Relaxed surfaces of GaInSeS (P63mc)

Miller indices refer to the conventional cell with roughly a = 3.8 Å, c = 15.8 Å. A slab's termination, or an adsorbate's site, needn't be the most stable one. Unless it was free, the lattice is the bulk crystal's, which may come from another functional.

A (0001) slab (2 Ga, 2 In, 2 S and 2 Se atoms), relaxed in r2SCAN+rVV10 with the first 4 atoms held:
8
Lattice="3.8039 0 0 -1.902 3.2943 0 0 0 27.4324" pbc="T T F"
In 0 2.196 10.92
S 1.902 1.098 12.136
Se 0 2.196 15.296
Ga 1.902 1.098 16.431
Se 1.902 1.098 7.162
Ga 0 2.196 8.304
In 1.902 1.098 19.048
S 0 2.196 20.255

A (11-20) slab (12 Ga, 12 In, 12 S and 12 Se atoms), relaxed in r2SCAN+rVV10:
48
Lattice="6.5886 0 0 0 16.2529 0 0 0 23.8498" pbc="T T F"
S 1.284 6.557 6.954
S 5.305 14.683 6.954
Se 1.213 1.645 7.136
Se 5.375 9.771 7.136
In 5.862 5.4 7.464
In 0.727 13.526 7.464
Ga 5.855 2.775 7.63
Ga 0.734 10.902 7.63
In 2.271 5.429 8.934
In 4.317 13.556 8.934
Ga 2.227 2.804 9.011
S 4.443 6.684 9.048
Ga 4.361 10.931 9.011
S 2.146 14.81 9.048
Se 4.385 1.577 9.104
Se 2.204 9.703 9.104
S 1.149 6.59 10.932
S 5.439 14.717 10.932
Se 1.128 1.69 10.973
Ga 5.509 2.797 10.991
In 5.514 5.424 10.993
Se 5.461 9.817 10.973
Ga 1.08 10.923 10.991
In 1.075 13.55 10.993
Se 4.422 1.69 12.877
Ga 2.215 2.797 12.858
In 2.22 5.424 12.856
S 4.443 6.59 12.918
Se 2.167 9.817 12.877
Ga 4.374 10.923 12.858
In 4.369 13.55 12.856
S 2.145 14.717 12.918
Se 1.091 1.577 14.746
Se 5.498 9.703 14.746
Ga 5.521 2.804 14.839
S 1.148 6.684 14.801
Ga 1.067 10.931 14.839
S 5.44 14.81 14.801
In 5.566 5.429 14.916
In 1.023 13.556 14.916
Ga 2.56 2.775 16.219
Ga 4.028 10.902 16.219
In 2.567 5.4 16.386
In 4.021 13.526 16.386
Se 4.508 1.645 16.714
Se 2.081 9.771 16.714
S 4.578 6.557 16.895
S 2.01 14.683 16.895

A (10-13) slab (16 Ga, 16 In, 16 S and 16 Se atoms), relaxed in r2SCAN+rVV10 with the first 22 atoms held:
64
Lattice="7.6078 0 0 1.902 19.0218 0 0 0 25.671" pbc="T T F"
Ga 3.804 4.76 11.512
Ga 7.608 4.76 11.512
Ga 3.804 13.985 11.981
Ga 7.608 13.985 11.981
S 3.804 18.401 12.096
S 7.608 18.401 12.096
Se 1.902 12.446 12.33
Se 5.706 12.446 12.33
S 1.902 8.604 12.565
S 5.706 8.604 12.565
Se 3.804 2.65 12.8
Se 7.608 2.65 12.8
In 3.804 6.995 12.872
In 7.608 6.995 12.872
In 3.804 16.221 13.341
In 7.608 16.221 13.341
Ga 1.902 3.048 14.327
Ga 5.706 3.048 14.327
Ga 1.902 12.274 14.796
Ga 5.706 12.274 14.796
S 1.902 16.689 14.91
S 5.706 16.689 14.91
In 8.338 9.406 6.844
In 1.874 3.784 6.985
Se 3.726 6.125 7.106
Se 7.677 6.332 7.156
Ga 5.647 6.665 8.481
Ga 1.972 6.637 8.743
S 0.18 0.903 8.896
S 3.614 0.91 8.894
S 7.613 10.19 9.339
Se 3.804 14.091 9.406
Se 7.607 14.1 9.408
In 5.702 1.883 9.452
S 3.819 10.372 9.459
Ga 1.907 15.602 9.687
Ga 5.7 15.606 9.683
Se 1.896 4.404 9.981
Se 5.712 4.45 9.955
In 5.629 8.843 10.013
In 2.004 8.884 10.071
In 1.919 18.109 10.515
In 5.687 18.114 10.514
S 3.805 6.872 15.376
S 7.61 6.905 15.374
Se 3.804 10.915 15.45
Se 7.608 10.915 15.45
Se 1.749 0.983 15.581
Se 5.869 0.977 15.58
In 1.876 5.286 15.705
In 5.735 5.28 15.707
In 1.901 14.455 16.145
In 5.707 14.454 16.144
Ga 3.811 1.495 16.494
Ga 3.804 11.942 17.826
Ga 7.608 11.942 17.827
S 3.804 14.33 17.75
S 7.608 14.33 17.752
In 3.811 3.592 18.06
S 1.764 4.933 18.19
S 5.849 4.944 18.197
Ga 7.605 3.001 18.388
Se 1.902 11.109 18.91
Se 5.705 11.108 18.909

A (10-17) slab (12 Ga, 12 In, 12 S and 12 Se atoms), relaxed in r2SCAN+rVV10 with the first 24 atoms held:
48
Lattice="3.8039 0 0 1.902 28.2121 0 0 0 28.2045" pbc="T T F"
Se 3.804 7.428 11.282
Ga 3.804 23.534 11.26
S 3.804 15.675 11.545
In 1.902 27.734 11.501
Ga 1.902 7.184 12.842
Se 3.804 19.291 12.864
In 3.804 11.384 13.082
S 3.804 27.537 13.127
Se 1.902 4.736 13.18
Ga 1.902 20.841 13.158
S 1.902 12.982 13.443
In 3.804 25.041 13.398
Ga 3.804 4.492 14.739
Se 1.902 16.598 14.761
In 1.902 8.691 14.98
S 1.902 24.844 15.025
Se 3.804 2.043 15.078
Ga 3.804 18.149 15.056
S 3.804 10.289 15.341
In 1.902 22.349 15.296
Ga 1.902 1.799 16.637
Se 3.804 13.905 16.659
In 3.804 5.999 16.878
S 3.804 22.151 16.923
Se 1.902 27.354 7.165
Se 3.804 13.269 7.891
Ga 1.902 0.144 8.39
Se 3.804 24.601 9.047
Ga 1.902 12.557 9.07
Se 1.902 10.13 9.437
Ga 1.902 26.152 9.376
In 1.902 2.411 9.771
Ga 3.804 9.878 10.978
Se 1.902 21.987 10.965
In 1.902 14.268 11.271
S 3.804 2.051 11.412
Ga 1.902 15.253 16.76
Se 3.804 27.486 16.957
S 1.902 7.58 17.242
In 3.804 19.623 17.196
Ga 3.804 0.064 18.289
S 1.902 19.245 18.777
In 1.902 3.203 18.885
S 3.804 4.834 19.119
In 1.902 16.74 19.188
S 3.804 16.044 20.444
In 3.804 0.643 20.857
S 1.902 2.264 21.244
